Relaxed structures from a DFT study of CH3NCH2 adsorbed on Ni/Si-terminated NiSi(111)

They can include metastable forms and reference structures, such as a clean host or a free molecule. Learned potentials proposed many of the starting structures, and made any amorphous part.

A slab (C2H5NNi42Si48), relaxed in rev-vdW-DF2 with the first 51 atoms held:
98
Lattice="12.2077 0 0 -3.6401 9.4845 0 0 0 25" pbc="T T F"
Si 10.925 0.632 6
Si 5.643 3.794 6
Si 0.36 6.955 6
Ni 10.224 2.833 6.214
Ni 4.942 5.995 6.214
Ni -0.341 9.156 6.214
Si 5.426 0.475 6.349
Si 0.144 3.637 6.349
Si 7.069 6.798 6.349
Si 1.746 1.488 6.425
Si 8.671 4.65 6.425
Si 3.389 7.811 6.425
Ni 3.874 2.291 6.56
Ni -1.409 5.453 6.56
Ni 5.516 8.614 6.56
Si 8.455 1.331 6.774
Si 3.172 4.492 6.774
Si -2.11 7.654 6.774
Ni 6.365 2.25 7.511
Ni 1.083 5.412 7.511
Ni 8.008 8.573 7.511
Ni -0.119 1.743 7.78
Ni 6.806 4.905 7.78
Ni 1.523 8.066 7.78
Si 9.998 2.662 8.517
Si 4.716 5.824 8.517
Si -0.567 8.985 8.517
Ni 2.372 1.702 8.731
Ni 9.297 4.863 8.731
Ni 4.015 8.025 8.731
Si 6.102 0.357 8.942
Si 4.499 2.505 8.866
Si 0.82 3.518 8.942
Si -0.783 5.667 8.866
Si 7.745 6.68 8.942
Si 6.142 8.828 8.866
Ni 8.229 1.16 9.077
Ni 2.947 4.321 9.077
Ni -2.336 7.483 9.077
Si 0.603 0.2 9.291
Si 7.528 3.361 9.291
Si 2.246 6.522 9.291
Ni 10.721 1.119 10.028
Ni 5.438 4.28 10.028
Ni 0.156 7.441 10.028
Ni 4.236 0.612 10.296
Ni -1.046 3.773 10.296
Ni 5.879 6.934 10.296
Si 2.147 1.531 11.033
Si 9.072 4.692 11.033
Si 3.789 7.854 11.033
Ni 6.73 0.582 11.247
Ni 1.438 3.702 11.234
Ni 8.357 6.875 11.217
Si 8.869 1.349 11.42
Si 3.571 4.499 11.414
Si -1.726 7.632 11.401
Si 5.171 2.38 11.481
Si -0.12 5.515 11.518
Si 6.813 8.686 11.491
Ni 7.3 3.167 11.597
Ni 2.023 6.328 11.591
Ni -3.256 9.477 11.56
Si 1.381 8.552 11.712
Si -0.344 2.224 11.794
Si 6.619 5.39 11.792
Ni 4.505 6.281 12.533
Ni -0.803 9.414 12.493
Ni 9.756 3.146 12.56
Ni 3.275 2.59 12.841
Ni -1.984 5.821 12.94
Ni 4.945 8.939 12.862
Si 1.253 3.411 13.633
Si 8.198 6.624 13.629
Si 6.538 0.255 13.66
Ni 5.674 2.447 13.748
Ni 7.41 8.862 13.714
Ni 0.456 5.646 13.764
Ni 1.281 8.074 13.845
Si 0.96 0.225 13.913
Ni -0.543 1.901 14.002
Si 7.822 3.16 13.96
Si 4.243 4.352 14.014
Ni 6.434 5 13.976
Si 2.615 6.226 13.958
Si -0.909 7.569 13.995
Si 9.483 1.237 14.052
Si 4.097 0.815 14.202
Si 5.867 7.228 14.224
Si -1.114 4.085 14.273
N -1.664 8.849 15.322
C 3.065 0.311 15.774
H 9 7.643 16.128
H 2.583 1.189 16.239
C -2.402 8.3 16.483
H 0.046 9.287 16.528
H -1.709 7.724 17.115
H -2.843 9.12 17.068

A slab (C2H5NNi42Si48), relaxed in rev-vdW-DF2 with the first 51 atoms held:
98
Lattice="12.2077 0 0 -3.6401 9.4845 0 0 0 25" pbc="T T F"
Si 10.925 0.632 6
Si 5.643 3.794 6
Si 0.36 6.955 6
Ni 10.224 2.833 6.214
Ni 4.942 5.995 6.214
Ni -0.341 9.156 6.214
Si 5.426 0.475 6.349
Si 0.144 3.637 6.349
Si 7.069 6.798 6.349
Si 1.746 1.488 6.425
Si 8.671 4.65 6.425
Si 3.389 7.811 6.425
Ni 3.874 2.291 6.56
Ni -1.409 5.453 6.56
Ni 5.516 8.614 6.56
Si 8.455 1.331 6.774
Si 3.172 4.492 6.774
Si -2.11 7.654 6.774
Ni 6.365 2.25 7.511
Ni 1.083 5.412 7.511
Ni 8.008 8.573 7.511
Ni -0.119 1.743 7.78
Ni 6.806 4.905 7.78
Ni 1.523 8.066 7.78
Si 9.998 2.662 8.517
Si 4.716 5.824 8.517
Si -0.567 8.985 8.517
Ni 2.372 1.702 8.731
Ni 9.297 4.863 8.731
Ni 4.015 8.025 8.731
Si 6.102 0.357 8.942
Si 4.499 2.505 8.866
Si 0.82 3.518 8.942
Si -0.783 5.667 8.866
Si 7.745 6.68 8.942
Si 6.142 8.828 8.866
Ni 8.229 1.16 9.077
Ni 2.947 4.321 9.077
Ni -2.336 7.483 9.077
Si 0.603 0.2 9.291
Si 7.528 3.361 9.291
Si 2.246 6.522 9.291
Ni 10.721 1.119 10.028
Ni 5.438 4.28 10.028
Ni 0.156 7.441 10.028
Ni 4.236 0.612 10.296
Ni -1.046 3.773 10.296
Ni 5.879 6.934 10.296
Si 2.147 1.531 11.033
Si 9.072 4.692 11.033
Si 3.789 7.854 11.033
Ni 6.722 0.571 11.239
Ni 8.383 6.882 11.21
Ni 1.421 3.724 11.274
Si 8.854 1.354 11.394
Si 3.572 4.485 11.418
Si -1.69 7.687 11.413
Si 5.194 2.37 11.526
Si -0.111 5.544 11.463
Si 6.831 8.689 11.464
Ni 7.33 3.194 11.597
Ni 2.024 6.331 11.585
Ni -3.244 9.481 11.56
Si -0.319 2.213 11.781
Si 6.608 5.399 11.772
Si 1.332 8.555 11.794
Ni 4.471 6.282 12.528
Ni 9.735 3.127 12.598
Ni -0.785 9.476 12.566
Ni -2.007 5.794 12.813
Ni 4.94 8.882 12.804
Ni 3.302 2.609 12.885
Si 6.615 0.31 13.645
Si 8.189 6.61 13.598
Si 1.23 3.424 13.678
Ni 0.431 5.663 13.698
Ni 7.375 8.826 13.692
Ni 5.833 2.552 13.772
Si 0.932 0.034 13.931
Si 9.488 1.159 13.917
Ni 6.397 5.044 13.933
Si 2.574 6.348 13.939
Ni -0.512 1.843 13.955
Si 4.221 4.394 14.046
Si -1.044 7.553 14.015
Ni 1.169 8.192 13.986
Si 4.272 0.93 14.23
Si 7.994 3.356 14.174
Si -1.182 4.133 14.224
Si 5.83 7.222 14.226
N 10.304 3.977 15.793
C 8.87 3.768 15.885
H 8.373 4.673 16.29
H 8.64 2.932 16.577
H -0.138 4.363 16.867
C -1.215 4.236 17.049
H -1.597 5.157 17.527
H 10.85 3.398 17.752

A slab (C2H5NNi42Si48), relaxed in rev-vdW-DF2 with the first 51 atoms held:
98
Lattice="12.2077 0 0 -3.6401 9.4845 0 0 0 25" pbc="T T F"
Si 10.925 0.632 6
Si 5.643 3.794 6
Si 0.36 6.955 6
Ni 10.224 2.833 6.214
Ni 4.942 5.995 6.214
Ni -0.341 9.156 6.214
Si 5.426 0.475 6.349
Si 0.144 3.637 6.349
Si 7.069 6.798 6.349
Si 1.746 1.488 6.425
Si 8.671 4.65 6.425
Si 3.389 7.811 6.425
Ni 3.874 2.291 6.56
Ni -1.409 5.453 6.56
Ni 5.516 8.614 6.56
Si 8.455 1.331 6.774
Si 3.172 4.492 6.774
Si -2.11 7.654 6.774
Ni 6.365 2.25 7.511
Ni 1.083 5.412 7.511
Ni 8.008 8.573 7.511
Ni -0.119 1.743 7.78
Ni 6.806 4.905 7.78
Ni 1.523 8.066 7.78
Si 9.998 2.662 8.517
Si 4.716 5.824 8.517
Si -0.567 8.985 8.517
Ni 2.372 1.702 8.731
Ni 9.297 4.863 8.731
Ni 4.015 8.025 8.731
Si 6.102 0.357 8.942
Si 4.499 2.505 8.866
Si 0.82 3.518 8.942
Si -0.783 5.667 8.866
Si 7.745 6.68 8.942
Si 6.142 8.828 8.866
Ni 8.229 1.16 9.077
Ni 2.947 4.321 9.077
Ni -2.336 7.483 9.077
Si 0.603 0.2 9.291
Si 7.528 3.361 9.291
Si 2.246 6.522 9.291
Ni 10.721 1.119 10.028
Ni 5.438 4.28 10.028
Ni 0.156 7.441 10.028
Ni 4.236 0.612 10.296
Ni -1.046 3.773 10.296
Ni 5.879 6.934 10.296
Si 2.147 1.531 11.033
Si 9.072 4.692 11.033
Si 3.789 7.854 11.033
Ni 6.721 0.544 11.228
Ni 1.431 3.719 11.224
Ni 8.375 6.903 11.216
Si 8.858 1.334 11.425
Si 3.555 4.469 11.397
Si -1.698 7.67 11.417
Si 5.172 2.358 11.482
Si -0.089 5.527 11.517
Si 6.804 8.688 11.537
Ni 0.365 0.002 11.587
Ni 7.315 3.165 11.581
Ni 2.043 6.329 11.564
Si 6.67 5.394 11.731
Si -0.31 2.227 11.799
Si 1.273 8.548 11.784
Ni 4.478 6.231 12.483
Ni 9.787 3.135 12.555
Ni -0.851 9.472 12.581
Ni 3.296 2.638 12.883
Ni -1.969 5.778 12.858
Ni 4.877 8.887 12.881
Si 6.495 0.272 13.596
Si 1.297 3.455 13.637
Si 8.186 6.611 13.619
Ni 5.745 2.508 13.715
Ni 0.596 5.752 13.736
Ni 6.521 4.991 13.887
Si 2.759 6.925 13.896
Ni 7.238 8.756 13.85
Si 9.488 1.221 14.01
Ni -0.518 1.872 13.988
Si 7.88 3.147 13.953
Si 4.338 4.354 14.027
Ni 1.023 8.301 13.989
Si -2.814 9.479 13.964
Si -1.111 7.553 14.054
Si -1.003 4.128 14.202
Si 4.143 0.989 14.272
Si 5.592 7.091 14.295
N 3.922 6.702 15.416
C 3.825 5.24 15.692
H 2.804 5.003 16.035
H 3.787 8.604 16.322
H 4.549 4.953 16.474
C 3.71 7.544 16.608
H 2.713 7.359 17.035
H 4.482 7.317 17.361

A slab (C2H5NNi42Si48), relaxed in rev-vdW-DF2 with the first 51 atoms held:
98
Lattice="12.2077 0 0 -3.6401 9.4845 0 0 0 25" pbc="T T F"
Si 10.925 0.632 6
Si 5.643 3.794 6
Si 0.36 6.955 6
Ni 10.224 2.833 6.214
Ni 4.942 5.995 6.214
Ni -0.341 9.156 6.214
Si 5.426 0.475 6.349
Si 0.144 3.637 6.349
Si 7.069 6.798 6.349
Si 1.746 1.488 6.425
Si 8.671 4.65 6.425
Si 3.389 7.811 6.425
Ni 3.874 2.291 6.56
Ni -1.409 5.453 6.56
Ni 5.516 8.614 6.56
Si 8.455 1.331 6.774
Si 3.172 4.492 6.774
Si -2.11 7.654 6.774
Ni 6.365 2.25 7.511
Ni 1.083 5.412 7.511
Ni 8.008 8.573 7.511
Ni -0.119 1.743 7.78
Ni 6.806 4.905 7.78
Ni 1.523 8.066 7.78
Si 9.998 2.662 8.517
Si 4.716 5.824 8.517
Si -0.567 8.985 8.517
Ni 2.372 1.702 8.731
Ni 9.297 4.863 8.731
Ni 4.015 8.025 8.731
Si 6.102 0.357 8.942
Si 4.499 2.505 8.866
Si 0.82 3.518 8.942
Si -0.783 5.667 8.866
Si 7.745 6.68 8.942
Si 6.142 8.828 8.866
Ni 8.229 1.16 9.077
Ni 2.947 4.321 9.077
Ni -2.336 7.483 9.077
Si 0.603 0.2 9.291
Si 7.528 3.361 9.291
Si 2.246 6.522 9.291
Ni 10.721 1.119 10.028
Ni 5.438 4.28 10.028
Ni 0.156 7.441 10.028
Ni 4.236 0.612 10.296
Ni -1.046 3.773 10.296
Ni 5.879 6.934 10.296
Si 2.147 1.531 11.033
Si 9.072 4.692 11.033
Si 3.789 7.854 11.033
Ni 8.37 6.875 11.244
Ni 6.708 0.565 11.257
Ni 1.42 3.721 11.266
Si 8.858 1.339 11.423
Si 3.567 4.492 11.409
Si -1.719 7.675 11.378
Ni 0.365 0 11.549
Si 5.17 2.38 11.47
Si -0.149 5.54 11.451
Si 6.799 8.687 11.498
Ni 7.303 3.166 11.587
Ni 2.021 6.318 11.556
Si -0.341 2.218 11.802
Si 6.617 5.384 11.792
Si 1.345 8.533 11.783
Ni 4.51 6.279 12.499
Ni 9.754 3.145 12.551
Ni -0.813 9.431 12.567
Ni 3.283 2.601 12.841
Ni -1.973 5.845 12.944
Ni 4.911 8.931 12.867
Ni 0.503 5.595 13.606
Si 6.523 0.283 13.657
Ni 5.697 2.496 13.724
Si 1.266 3.354 13.655
Si 8.182 6.609 13.652
Ni 7.347 8.834 13.729
Si 0.885 0.137 13.851
Si 7.837 3.166 13.95
Si 2.639 6.269 13.909
Si 9.463 1.229 14.042
Ni -0.562 1.878 14.004
Si 4.242 4.38 14.022
Ni 6.439 5.001 13.983
Si -1.028 7.633 14.043
Ni 1.243 8.09 13.968
Si 4.124 0.911 14.216
Si -1.074 4.087 14.215
Si 5.82 7.201 14.24
N -0.142 8.154 15.558
C 3.563 0.119 15.891
H 2.605 0.502 16.297
H -0.112 6.222 16.405
H 4.344 0.262 16.656
C -0.055 7.272 16.728
H 0.903 7.425 17.249
H -0.883 7.483 17.428

A slab (C2H5NNi42Si48), relaxed in rev-vdW-DF2 with the first 51 atoms held:
98
Lattice="12.2077 0 0 -3.6401 9.4845 0 0 0 25" pbc="T T F"
Si 10.925 0.632 6
Si 5.643 3.794 6
Si 0.36 6.955 6
Ni 10.224 2.833 6.214
Ni 4.942 5.995 6.214
Ni -0.341 9.156 6.214
Si 5.426 0.475 6.349
Si 0.144 3.637 6.349
Si 7.069 6.798 6.349
Si 1.746 1.488 6.425
Si 8.671 4.65 6.425
Si 3.389 7.811 6.425
Ni 3.874 2.291 6.56
Ni -1.409 5.453 6.56
Ni 5.516 8.614 6.56
Si 8.455 1.331 6.774
Si 3.172 4.492 6.774
Si -2.11 7.654 6.774
Ni 6.365 2.25 7.511
Ni 1.083 5.412 7.511
Ni 8.008 8.573 7.511
Ni -0.119 1.743 7.78
Ni 6.806 4.905 7.78
Ni 1.523 8.066 7.78
Si 9.998 2.662 8.517
Si 4.716 5.824 8.517
Si -0.567 8.985 8.517
Ni 2.372 1.702 8.731
Ni 9.297 4.863 8.731
Ni 4.015 8.025 8.731
Si 6.102 0.357 8.942
Si 4.499 2.505 8.866
Si 0.82 3.518 8.942
Si -0.783 5.667 8.866
Si 7.745 6.68 8.942
Si 6.142 8.828 8.866
Ni 8.229 1.16 9.077
Ni 2.947 4.321 9.077
Ni -2.336 7.483 9.077
Si 0.603 0.2 9.291
Si 7.528 3.361 9.291
Si 2.246 6.522 9.291
Ni 10.721 1.119 10.028
Ni 5.438 4.28 10.028
Ni 0.156 7.441 10.028
Ni 4.236 0.612 10.296
Ni -1.046 3.773 10.296
Ni 5.879 6.934 10.296
Si 2.147 1.531 11.033
Si 9.072 4.692 11.033
Si 3.789 7.854 11.033
Ni 6.726 0.545 11.223
Ni 8.377 6.889 11.207
Ni 1.408 3.729 11.345
Si 8.862 1.338 11.41
Si 3.568 4.495 11.42
Si -0.127 5.551 11.424
Si -1.703 7.684 11.396
Si 5.193 2.361 11.471
Si 6.816 8.693 11.49
Ni 0.384 0.004 11.577
Ni 7.317 3.17 11.581
Ni 2.036 6.314 11.566
Si -0.339 2.197 11.79
Si 6.629 5.397 11.773
Si 1.319 8.54 11.804
Ni 9.769 3.135 12.535
Ni -0.794 9.459 12.541
Ni 4.453 6.289 12.611
Ni 3.301 2.596 12.813
Ni -2.012 5.806 12.81
Ni 4.927 8.951 12.851
Si 6.54 0.278 13.634
Ni 0.414 5.751 13.596
Si 8.209 6.637 13.614
Ni 5.738 2.509 13.724
Ni 7.375 8.872 13.717
Si 0.943 0.118 13.943
Si 1.32 3.35 13.897
Si 4.348 4.325 13.941
Si 9.493 1.25 14.04
Ni -0.514 1.872 13.996
Si 7.872 3.179 13.956
Ni 6.488 5.027 13.96
Si 2.529 6.449 13.953
Si -1.104 7.583 14.026
Ni 1.099 8.223 14.017
Si -1.041 4.098 14.114
Si 5.876 7.246 14.2
Si 4.173 0.94 14.257
N 3.137 5.009 15.232
C 2.104 3.984 15.558
H 2.599 3.151 16.095
H 1.337 4.429 16.213
H 4.474 6.334 16.237
C 3.716 5.575 16.479
H 4.194 4.774 17.065
H 2.91 6.039 17.066
